Relaxed structures: P63/mmc C(0001) on P63/mmc K3Sb(0001)

19 cells of C(0001) on 3 of K3Sb(0001), with [8-1-70] along [1-100]; the film is strained by −2.4% and −2.4% in the plane and −0.2% along its normal. The learned potential PET-MAD placed the film on the substrate, for up to three pairs of terminations. DFT then relaxed up to 6 Å on each side of the interface, with the rest of the substrate held and the rest of the film rigid, and the same atoms of each slab alone.

The interface (C152K45Sb15), relaxed in r2SCAN+rVV10:
212
Lattice="0 10.4444 0 -9.0451 -5.2222 0 0 0 51.84" pbc="T T F"
K -9.042 -1.74 6.682
K -6.027 3.482 6.682
K -3.012 8.704 6.682
Sb -6.022 -3.476 8.415
Sb -9.037 1.746 8.415
Sb -3.007 1.746 8.415
K -6.026 -0.003 8.469
K -9.041 5.22 8.469
K -3.011 5.22 8.469
K -3.024 -1.745 10.252
K -6.039 3.477 10.252
K -0.009 3.477 10.252
K -6.03 -3.482 12.026
K -3.015 1.741 12.026
K 0 6.963 12.026
Sb -3.015 -1.741 13.811
K -6.03 0 13.811
K 0 0 13.811
Sb -6.03 3.482 13.811
Sb 0 3.482 13.811
K -3.015 5.222 13.811
K -6.03 -3.482 15.597
K -3.015 1.741 15.597
K 0 6.963 15.597
K -3.015 -1.741 17.372
K -6.03 3.482 17.372
K 0 3.482 17.372
Sb -6.03 -3.482 19.158
K -6.03 0 19.158
K 0 0 19.158
Sb -3.015 1.741 19.158
K -3.015 5.222 19.158
Sb 0 6.963 19.158
K -3.015 -1.741 20.943
K -6.03 3.482 20.943
K 0 3.482 20.943
K -6.03 -3.482 22.718
K -3.015 1.741 22.718
K 0 6.963 22.718
Sb -3.015 -1.741 24.504
K -6.03 0 24.504
K 0 0 24.504
Sb -6.03 3.482 24.504
Sb 0 3.482 24.504
K -3.015 5.222 24.504
K -6.03 -3.482 26.289
K -3.015 1.741 26.289
K 0 6.963 26.289
K -6.038 3.509 28.106
K -0.004 3.461 28.103
K -2.978 8.708 28.108
Sb -6.017 -3.47 29.869
Sb -9.031 1.754 29.869
Sb -3.004 1.75 29.867
K -6.013 0.012 29.963
K -3.002 5.229 30.045
K -9.035 -5.206 30.144
K -8.971 -1.657 31.823
K -3.049 -1.738 31.843
K -5.999 3.443 31.831
C -8.529 -4.293 34.698
C -8.686 -2.92 34.681
C -6.306 -2.648 34.699
C -7.574 -2.092 34.67
C -5.201 -1.815 34.721
C -7.734 -0.717 34.655
C -5.359 -0.442 34.708
C -9.003 -0.162 34.656
C -6.626 0.112 34.672
C -0.595 0.104 34.718
C -4.247 0.381 34.736
C -1.863 0.657 34.731
C -6.783 1.484 34.7
C -4.4 1.754 34.74
C -8.053 2.033 34.693
C -2.02 2.029 34.713
C -5.67 2.307 34.746
C -3.288 2.578 34.731
C -0.91 2.857 34.687
C -8.216 3.406 34.717
C -3.448 3.951 34.725
C -7.101 4.228 34.743
C -1.069 4.232 34.673
C -4.716 4.505 34.75
C -2.34 4.778 34.692
C -7.261 5.601 34.72
C -4.879 5.878 34.738
C -2.501 6.15 34.709
C -6.149 6.425 34.725
C -0.119 6.433 34.673
C -3.769 6.704 34.735
C -1.39 6.976 34.705
C -1.551 8.348 34.741
C -0.441 9.175 34.722
C -2.82 -1.541 34.777
C -2.976 -0.166 34.757
C -5.829 3.681 34.771
C -3.933 8.076 34.758
C -7.62 -3.606 38.032
C -8.891 -3.058 38.026
C -6.51 -2.782 38.033
C -6.666 -1.407 38.026
C -4.288 -1.132 38.049
C -7.937 -0.859 38.016
C -5.558 -0.581 38.037
C -0.797 -0.035 38.045
C -8.095 0.517 38.021
C -5.715 0.795 38.039
C -6.986 1.341 38.033
C -0.956 1.34 38.037
C -4.604 1.616 38.049
C -2.225 1.891 38.041
C -7.142 2.717 38.043
C -8.412 3.267 38.043
C -2.382 3.267 38.036
C -0.002 3.54 38.017
C -3.652 3.816 38.046
C -1.272 4.089 38.023
C -8.57 4.642 38.045
C -3.809 5.192 38.047
C -7.459 5.464 38.043
C -1.428 5.465 38.027
C -5.08 5.739 38.05
C -2.698 6.014 38.041
C -0.32 6.29 38.026
C -5.239 7.115 38.045
C -2.859 7.389 38.048
C -0.477 7.666 38.039
C -4.129 7.938 38.05
C -1.748 8.211 38.048
C -1.908 -0.858 38.052
C -3.178 -0.31 38.053
C -3.334 1.066 38.05
C -4.761 2.992 38.051
C -6.032 3.539 38.051
C -6.189 4.915 38.05
C -8.734 -4.381 41.377
C -8.893 -3.006 41.378
C -6.512 -2.732 41.378
C -7.782 -2.182 41.377
C -5.402 -1.907 41.377
C -3.022 -1.632 41.377
C -7.941 -0.807 41.378
C -5.56 -0.533 41.378
C -3.18 -0.258 41.378
C -6.83 0.017 41.377
C -0.8 0.017 41.378
C -4.45 0.292 41.377
C -2.069 0.567 41.377
C -6.988 1.391 41.378
C -4.608 1.666 41.378
C -8.258 1.941 41.377
C -2.228 1.941 41.378
C -5.878 2.216 41.377
C -3.498 2.491 41.377
C -1.117 2.765 41.377
C -8.417 3.315 41.378
C -6.036 3.59 41.378
C -3.656 3.865 41.378
C -7.306 4.14 41.377
C -1.276 4.14 41.378
C -4.926 4.415 41.377
C -2.545 4.689 41.377
C -0.165 4.964 41.377
C -7.465 5.514 41.378
C -5.084 5.789 41.378
C -2.704 6.064 41.378
C -6.354 6.339 41.377
C -0.324 6.339 41.378
C -3.974 6.613 41.377
C -1.593 6.888 41.377
C -4.132 7.988 41.378
C -1.752 8.263 41.378
C -0.641 9.087 41.377
C -7.641 -3.559 44.9
C -8.911 -3.01 44.901
C -6.53 -2.735 44.901
C -6.689 -1.36 44.9
C -4.309 -1.086 44.9
C -7.958 -0.811 44.901
C -1.928 -0.811 44.9
C -5.578 -0.536 44.901
C -3.198 -0.261 44.901
C -0.818 0.014 44.901
C -8.117 0.563 44.9
C -5.737 0.838 44.9
C -3.356 1.113 44.9
C -7.006 1.388 44.901
C -0.976 1.388 44.9
C -4.626 1.663 44.901
C -2.246 1.938 44.901
C -7.165 2.762 44.9
C -4.785 3.037 44.9
C -8.434 3.312 44.901
C -2.404 3.312 44.9
C -6.054 3.587 44.901
C -0.024 3.587 44.9
C -3.674 3.861 44.901
C -1.294 4.136 44.901
C -8.593 4.686 44.9
C -6.213 4.961 44.9
C -3.833 5.236 44.9
C -7.482 5.511 44.901
C -1.452 5.511 44.9
C -5.102 5.785 44.901
C -2.722 6.06 44.901
C -0.341 6.335 44.901
C -5.261 7.16 44.9
C -2.88 7.435 44.9
C -0.5 7.71 44.9
C -4.15 7.984 44.901
C -1.77 8.259 44.901
